Relaxed structures from a DFT study of MeOH adsorbed on α-cristobalite SiO2(101) with 4.9 Si-CH3 per nm²

They can include metastable forms and reference structures, such as a clean host or a free molecule. Learned potentials proposed many of the starting structures, and made any amorphous part.

A slab (C9H36O57Si32), relaxed in r2SCAN+rVV10 with the first 40 atoms held:
134
Lattice="12.8567 0 0 -2.0524 12.6918 0 0 0 26" pbc="T T F"
H 7.08 2.814 5
H 3.353 5.987 5
H -0.375 9.16 5
H 8.755 12.333 5
H 1.73 0.184 5.474
H 10.859 3.357 5.474
H 7.132 6.53 5.474
H 3.405 9.703 5.474
O 5.86 1.102 6.332
O 2.133 4.275 6.332
O 11.262 7.448 6.332
O 7.535 10.621 6.332
Si 6.589 2.542 6.355
Si 2.862 5.715 6.355
Si -0.866 8.888 6.355
Si 8.264 12.061 6.355
Si 2.254 0.294 6.843
O 9.267 0.518 6.773
Si 11.383 3.467 6.843
O 5.539 3.691 6.773
Si 7.656 6.64 6.843
O 1.812 6.864 6.773
Si 3.929 9.813 6.843
O 10.941 10.037 6.773
O 0 2.816 6.898
O 9.129 5.989 6.898
O 5.402 9.162 6.898
O 1.675 12.335 6.898
Si 5.232 0.017 7.345
O 2.383 1.84 7.29
Si 1.505 3.19 7.345
O 11.512 5.013 7.29
Si 10.634 6.363 7.345
O 7.785 8.186 7.29
Si 6.907 9.536 7.345
O 4.058 11.358 7.29
O 7.806 2.577 7.414
O 4.078 5.75 7.414
O 0.351 8.923 7.414
O 9.48 12.096 7.414
Si 9.104 1.719 7.844
Si 5.375 4.893 7.841
Si 1.649 8.066 7.841
Si 10.778 11.239 7.84
O 10.408 2.672 7.867
O 6.681 5.845 7.865
O 2.954 9.019 7.865
O -0.773 12.191 7.864
O 5.271 0.638 8.837
O 1.553 3.817 8.837
O 10.665 6.975 8.844
O 6.958 10.15 8.84
O 8.903 1.124 9.333
O 5.163 4.291 9.32
O 1.439 7.47 9.323
O 10.561 10.64 9.318
Si 4.755 0.365 10.34
O 0.271 2.094 10.316
Si 1.015 3.526 10.33
Si 10.141 6.705 10.347
Si 6.434 9.875 10.34
O 9.4 5.269 10.377
O 5.689 8.446 10.375
O 1.977 11.619 10.386
O 5.384 11.034 10.747
Si 9.554 1.266 10.803
O 3.712 1.515 10.775
O 7.275 3.757 10.821
Si 5.812 4.44 10.789
O -0.024 4.678 10.774
O 3.561 6.94 10.813
Si 2.093 7.613 10.791
O 9.104 7.862 10.785
O -0.161 10.113 10.785
Si -1.631 10.784 10.781
O 11.02 0.599 10.858
O 5.972 5.989 11.224
O 2.241 9.161 11.242
O -1.474 12.336 11.215
Si 12.528 0.986 11.342
O 9.674 2.809 11.267
Si 1.315 10.493 11.349
O 5.993 0.427 11.385
O 2.223 3.55 11.41
Si 8.757 4.152 11.361
O 11.366 6.738 11.405
Si 5.048 7.32 11.35
O 7.649 9.932 11.41
O 4.84 3.694 11.838
O 1.129 6.847 11.833
O 10.274 10.019 11.829
Si 5.216 12.223 11.836
O 8.611 0.46 11.854
Si 3.545 2.717 11.857
Si -0.179 5.886 11.851
Si 8.959 9.071 11.868
C 12.531 1.616 13.074
C 8.66 4.736 13.108
C 4.96 7.877 13.107
C 1.187 11.062 13.101
H 7.88 12.113 13.125
H 11.669 2.268 13.228
H 7.858 5.47 13.204
H 4.128 8.573 13.233
H 0.334 11.736 13.202
H 0.57 2.196 13.299
H 9.583 5.206 13.448
H 5.87 8.38 13.437
H 2.075 11.594 13.444
C 4.975 11.559 13.536
C 3.388 2.085 13.58
C -0.356 5.271 13.578
C 8.782 8.459 13.592
H 4.141 10.857 13.563
H 2.604 1.335 13.682
H 11.697 4.542 13.681
H 7.97 7.741 13.704
H 12.455 0.784 13.775
H 8.434 3.902 13.776
H 4.783 7.023 13.764
H 1.02 10.21 13.764
H 4.333 1.628 13.884
H 0.572 4.792 13.896
H 9.708 7.972 13.904
H 5.869 11.029 13.87
O 8.367 11.913 13.934
H 4.766 12.361 14.247
H 3.174 2.902 14.273
H -0.556 6.1 14.26
H 8.6 9.309 14.253
H 9.862 1.145 14.536
C 9.996 0.134 14.934
H 7.006 12.51 15.405
H 10.771 0.165 15.7

A slab (C9H36O57Si32), relaxed in r2SCAN+rVV10 with the first 40 atoms held:
134
Lattice="12.8567 0 0 -2.0524 12.6918 0 0 0 26" pbc="T T F"
H 7.08 2.814 5
H 3.353 5.987 5
H -0.375 9.16 5
H 8.755 12.333 5
H 1.73 0.184 5.474
H 10.859 3.357 5.474
H 7.132 6.53 5.474
H 3.405 9.703 5.474
O 5.86 1.102 6.332
O 2.133 4.275 6.332
O 11.262 7.448 6.332
O 7.535 10.621 6.332
Si 6.589 2.542 6.355
Si 2.862 5.715 6.355
Si -0.866 8.888 6.355
Si 8.264 12.061 6.355
Si 2.254 0.294 6.843
O 9.267 0.518 6.773
Si 11.383 3.467 6.843
O 5.539 3.691 6.773
Si 7.656 6.64 6.843
O 1.812 6.864 6.773
Si 3.929 9.813 6.843
O 10.941 10.037 6.773
O 0 2.816 6.898
O 9.129 5.989 6.898
O 5.402 9.162 6.898
O 1.675 12.335 6.898
Si 5.232 0.017 7.345
O 2.383 1.84 7.29
Si 1.505 3.19 7.345
O 11.512 5.013 7.29
Si 10.634 6.363 7.345
O 7.785 8.186 7.29
Si 6.907 9.536 7.345
O 4.058 11.358 7.29
O 7.806 2.577 7.414
O 4.078 5.75 7.414
O 0.351 8.923 7.414
O 9.48 12.096 7.414
Si 9.104 1.719 7.844
Si 5.375 4.893 7.841
Si 1.649 8.066 7.841
Si 10.778 11.239 7.84
O 10.408 2.672 7.867
O 6.681 5.845 7.865
O 2.954 9.019 7.865
O -0.773 12.191 7.864
O 5.271 0.638 8.838
O 1.553 3.817 8.837
O 10.665 6.975 8.844
O 6.958 10.151 8.84
O 8.904 1.124 9.333
O 5.162 4.291 9.32
O 1.439 7.47 9.323
O 10.561 10.64 9.318
Si 4.754 0.365 10.34
O 0.27 2.094 10.318
Si 1.015 3.526 10.33
Si 10.14 6.705 10.346
Si 6.433 9.875 10.34
O 9.399 5.269 10.377
O 5.688 8.446 10.374
O 1.976 11.619 10.386
O 5.382 11.033 10.748
Si 9.554 1.267 10.803
O 3.712 1.516 10.775
O 7.274 3.757 10.822
Si 5.812 4.441 10.789
O -0.024 4.679 10.773
O 3.56 6.94 10.814
Si 2.092 7.613 10.792
O 9.104 7.862 10.783
O -0.162 10.113 10.787
Si -1.631 10.784 10.782
O 11.02 0.6 10.86
O 5.971 5.989 11.226
O 2.241 9.161 11.242
O -1.474 12.336 11.215
Si 12.528 0.986 11.344
O 9.673 2.81 11.267
Si 1.315 10.494 11.35
O 5.992 0.426 11.386
O 2.222 3.55 11.411
Si 8.756 4.153 11.361
O 11.365 6.738 11.405
Si 5.047 7.321 11.35
O 7.648 9.931 11.41
O 4.84 3.694 11.838
O 1.128 6.848 11.834
O 10.273 10.019 11.829
Si 5.215 12.223 11.837
O 8.61 0.46 11.853
Si 3.545 2.716 11.857
Si -0.18 5.887 11.852
Si 8.958 9.071 11.868
C 12.535 1.614 13.077
C 8.66 4.737 13.108
C 4.96 7.882 13.105
C 1.189 11.062 13.101
H 7.889 12.1 13.113
H 11.666 2.255 13.239
H 7.857 5.47 13.204
H 4.131 8.581 13.229
H 0.333 11.733 13.205
H 0.568 2.204 13.296
H 9.583 5.209 13.447
H 5.872 8.382 13.435
H 2.075 11.599 13.442
C 4.978 11.563 13.539
C 3.389 2.084 13.58
C -0.359 5.27 13.577
C 8.782 8.457 13.591
H 4.14 10.867 13.572
H 2.605 1.335 13.683
H 11.698 4.537 13.677
H 7.969 7.74 13.703
H 12.474 0.781 13.777
H 8.434 3.903 13.777
H 4.78 7.03 13.765
H 1.027 10.211 13.766
H 4.333 1.627 13.883
H 0.571 4.796 13.899
H 9.708 7.967 13.901
H 5.87 11.028 13.87
O 8.378 11.91 13.923
H 4.779 12.368 14.249
H 3.176 2.901 14.273
H -0.565 6.098 14.259
H 8.603 9.305 14.254
H 9.823 1.132 14.506
C 9.998 0.133 14.917
H 7.027 12.487 15.411
H 10.786 0.202 15.668

A slab (C9H36O57Si32), relaxed in r2SCAN+rVV10 with the first 40 atoms held:
134
Lattice="12.8567 0 0 -2.0524 12.6918 0 0 0 26" pbc="T T F"
H 7.08 2.814 5
H 3.353 5.987 5
H -0.375 9.16 5
H 8.755 12.333 5
H 1.73 0.184 5.474
H 10.859 3.357 5.474
H 7.132 6.53 5.474
H 3.405 9.703 5.474
O 5.86 1.102 6.332
O 2.133 4.275 6.332
O 11.262 7.448 6.332
O 7.535 10.621 6.332
Si 6.589 2.542 6.355
Si 2.862 5.715 6.355
Si -0.866 8.888 6.355
Si 8.264 12.061 6.355
Si 2.254 0.294 6.843
O 9.267 0.518 6.773
Si 11.383 3.467 6.843
O 5.539 3.691 6.773
Si 7.656 6.64 6.843
O 1.812 6.864 6.773
Si 3.929 9.813 6.843
O 10.941 10.037 6.773
O 0 2.816 6.898
O 9.129 5.989 6.898
O 5.402 9.162 6.898
O 1.675 12.335 6.898
Si 5.232 0.017 7.345
O 2.383 1.84 7.29
Si 1.505 3.19 7.345
O 11.512 5.013 7.29
Si 10.634 6.363 7.345
O 7.785 8.186 7.29
Si 6.907 9.536 7.345
O 4.058 11.358 7.29
O 7.806 2.577 7.414
O 4.078 5.75 7.414
O 0.351 8.923 7.414
O 9.48 12.096 7.414
Si 9.105 1.719 7.842
Si 5.375 4.893 7.84
Si 1.649 8.066 7.841
Si 10.777 11.239 7.842
O 10.407 2.674 7.865
O 6.681 5.845 7.865
O 2.953 9.019 7.865
O -0.774 12.191 7.865
O 5.269 0.631 8.841
O 1.548 3.822 8.835
O 10.682 6.968 8.842
O 6.941 10.156 8.839
O 8.916 1.113 9.324
O 5.161 4.297 9.321
O 1.437 7.471 9.323
O 10.561 10.652 9.329
Si 4.729 0.372 10.339
O 0.223 2.127 10.31
Si 0.993 3.55 10.323
Si 10.133 6.734 10.34
Si 6.403 9.902 10.339
O 9.35 5.324 10.402
O 5.648 8.476 10.376
O 1.915 11.641 10.375
O 9.131 7.938 10.717
Si 9.531 1.288 10.806
O 3.697 1.544 10.751
O 7.26 3.769 10.839
Si 5.8 4.457 10.793
O -0.035 4.715 10.759
O 3.543 6.951 10.839
Si 2.079 7.628 10.796
O -0.198 10.122 10.846
Si -1.656 10.814 10.801
O 5.377 11.075 10.756
O 10.992 0.598 10.914
O 9.69 2.848 11.204
O 5.962 6.01 11.219
O 2.224 9.181 11.227
O -1.49 12.37 11.221
Si 12.506 1.019 11.344
O 5.938 0.413 11.412
O 2.193 3.56 11.411
Si 8.748 4.165 11.363
O 11.344 6.759 11.416
Si 5.035 7.34 11.358
O 7.618 9.941 11.408
Si 1.297 10.51 11.359
O 8.549 0.549 11.85
Si 3.526 2.732 11.846
O 4.813 3.72 11.836
O 1.105 6.878 11.841
Si 8.933 9.091 11.846
Si -0.197 5.91 11.851
O 10.216 10.094 11.862
Si 5.201 12.257 11.862
C 12.531 1.65 13.083
C 8.675 4.672 13.136
C 4.971 7.896 13.116
C 1.219 11.076 13.113
H 0.429 2.426 13.218
H 0.414 11.805 13.226
H 7.801 5.302 13.309
H 4.126 8.573 13.258
H 8.551 11.998 13.309
H 11.563 2.078 13.35
H 5.874 8.421 13.427
H 9.557 5.228 13.455
H 8.026 7.523 13.492
C 8.735 8.351 13.518
H 2.144 11.544 13.45
C 3.356 2.091 13.563
C -0.378 5.277 13.571
H 4.247 10.837 13.632
C 5.012 11.611 13.57
H 2.529 1.389 13.664
H 11.704 4.515 13.652
H -0.104 0.85 13.79
H 8.578 3.788 13.77
H 4.827 7.039 13.778
H 1.003 10.232 13.772
H 4.274 1.579 13.858
H 0.564 4.84 13.909
H 9.691 7.961 13.875
H 5.961 11.195 13.914
H 8.372 9.095 14.226
O 8.318 11.603 14.156
H 3.192 2.914 14.263
H -0.629 6.094 14.251
H 4.74 12.418 14.254
H 10.32 11.043 14.389
C 9.482 11.462 14.956
H 9.784 12.413 15.407
H 9.231 10.772 15.762

A slab (C9H36O57Si32), relaxed in r2SCAN+rVV10 with the first 40 atoms held:
134
Lattice="12.8567 0 0 -2.0524 12.6918 0 0 0 26" pbc="T T F"
H 7.08 2.814 5
H 3.353 5.987 5
H -0.375 9.16 5
H 8.755 12.333 5
H 1.73 0.184 5.474
H 10.859 3.357 5.474
H 7.132 6.53 5.474
H 3.405 9.703 5.474
O 5.86 1.102 6.332
O 2.133 4.275 6.332
O 11.262 7.448 6.332
O 7.535 10.621 6.332
Si 6.589 2.542 6.355
Si 2.862 5.715 6.355
Si -0.866 8.888 6.355
Si 8.264 12.061 6.355
Si 2.254 0.294 6.843
O 9.267 0.518 6.773
Si 11.383 3.467 6.843
O 5.539 3.691 6.773
Si 7.656 6.64 6.843
O 1.812 6.864 6.773
Si 3.929 9.813 6.843
O 10.941 10.037 6.773
O 0 2.816 6.898
O 9.129 5.989 6.898
O 5.402 9.162 6.898
O 1.675 12.335 6.898
Si 5.232 0.017 7.345
O 2.383 1.84 7.29
Si 1.505 3.19 7.345
O 11.512 5.013 7.29
Si 10.634 6.363 7.345
O 7.785 8.186 7.29
Si 6.907 9.536 7.345
O 4.058 11.358 7.29
O 7.806 2.577 7.414
O 4.078 5.75 7.414
O 0.351 8.923 7.414
O 9.48 12.096 7.414
Si 9.103 1.72 7.842
Si 5.375 4.893 7.84
Si 1.649 8.066 7.841
Si 10.778 11.239 7.841
O 10.408 2.673 7.865
O 6.681 5.845 7.865
O 2.953 9.018 7.865
O -0.774 12.192 7.864
O 5.271 0.635 8.84
O 1.552 3.803 8.842
O 10.671 6.982 8.84
O 6.952 10.157 8.839
O 8.89 1.126 9.324
O 5.158 4.293 9.319
O 1.45 7.467 9.327
O 10.571 10.64 9.322
Si 4.73 0.381 10.339
Si 1.012 3.551 10.339
Si 10.127 6.724 10.336
O 5.632 8.478 10.349
Si 6.402 9.897 10.333
O 0.239 2.137 10.382
O 9.376 5.298 10.373
O 1.909 11.655 10.37
O -0.008 4.74 10.736
O 5.379 11.073 10.746
O 10.994 0.602 10.836
Si 9.531 1.284 10.797
O 3.711 1.562 10.755
O 7.266 3.771 10.825
Si 5.808 4.462 10.786
Si 2.092 7.647 10.796
O 9.102 7.896 10.756
Si -1.647 10.805 10.796
O 3.544 6.953 10.882
O -0.187 10.12 10.851
O 9.687 2.838 11.224
O 5.973 6.018 11.194
O 2.235 9.197 11.22
O -1.492 12.362 11.212
O 5.941 0.409 11.414
Si 12.484 0.993 11.356
O 2.216 3.587 11.421
Si 8.754 4.164 11.351
O 11.343 6.761 11.408
Si 5.052 7.349 11.359
O 7.606 9.919 11.416
Si 1.303 10.526 11.368
O 8.555 0.542 11.846
O 4.831 3.735 11.845
Si -0.199 5.914 11.837
O 10.224 10.07 11.839
Si 3.542 2.747 11.854
O 1.097 6.91 11.852
Si 8.934 9.086 11.852
Si 5.207 12.254 11.851
C 12.412 1.543 13.116
C 8.666 4.731 13.105
C 5.067 7.917 13.114
C 1.249 11.093 13.12
H 11.585 2.244 13.249
H 7.835 5.428 13.222
H 5.887 8.608 13.309
H 0.367 11.718 13.277
H 0.47 2.039 13.441
H 9.573 5.239 13.434
H 4.131 8.419 13.369
H 2.127 11.682 13.39
C -0.367 5.255 13.547
C 3.375 2.103 13.57
H 11.672 4.538 13.625
H 1.505 7.58 13.607
C 8.775 8.441 13.569
H 4.247 10.837 13.631
C 5.027 11.595 13.559
H 2.595 1.348 13.656
H 7.972 7.711 13.668
H 12.235 0.688 13.772
H 8.488 3.882 13.77
H 0.552 4.744 13.843
H 5.177 7.066 13.79
H 1.195 10.24 13.8
H 4.317 1.648 13.885
H 9.709 7.961 13.867
H 5.968 11.14 13.88
H 3.147 2.914 14.266
H -0.549 6.061 14.262
H 8.582 9.257 14.268
H 4.79 12.398 14.26
H 2.925 6.098 14.45
O 1.88 7.907 14.436
C 2.423 6.797 15.13
H 1.655 6.249 15.688
H 3.16 7.175 15.838
